Relaxed surfaces of MgPt (P4/mmm)

Miller indices refer to the conventional cell with roughly a = 2.9 Å, c = 3.6 Å. A slab's termination, or an adsorbate's site, needn't be the most stable one. Unless it was free, the lattice is the bulk crystal's, which may come from another functional.

A (101) slab (7 Mg and 7 Pt atoms), relaxed in r2SCAN:
14
Lattice="2.9748 0 0 0 4.5874 0 0 0 27.907" pbc="T T F"
Mg 0 0.21 7.062
Pt 1.487 2.498 7.29
Pt 1.487 0.385 9.411
Mg 0 2.708 9.448
Mg 0 0.717 11.671
Pt 1.487 3.009 11.71
Pt 1.487 1.094 13.954
Mg 0 3.388 13.954
Mg 0 1.471 16.236
Pt 1.487 3.766 16.197
Pt 1.487 1.803 18.496
Mg 0 4.067 18.459
Pt 1.487 4.277 20.617
Mg 0 1.978 20.845
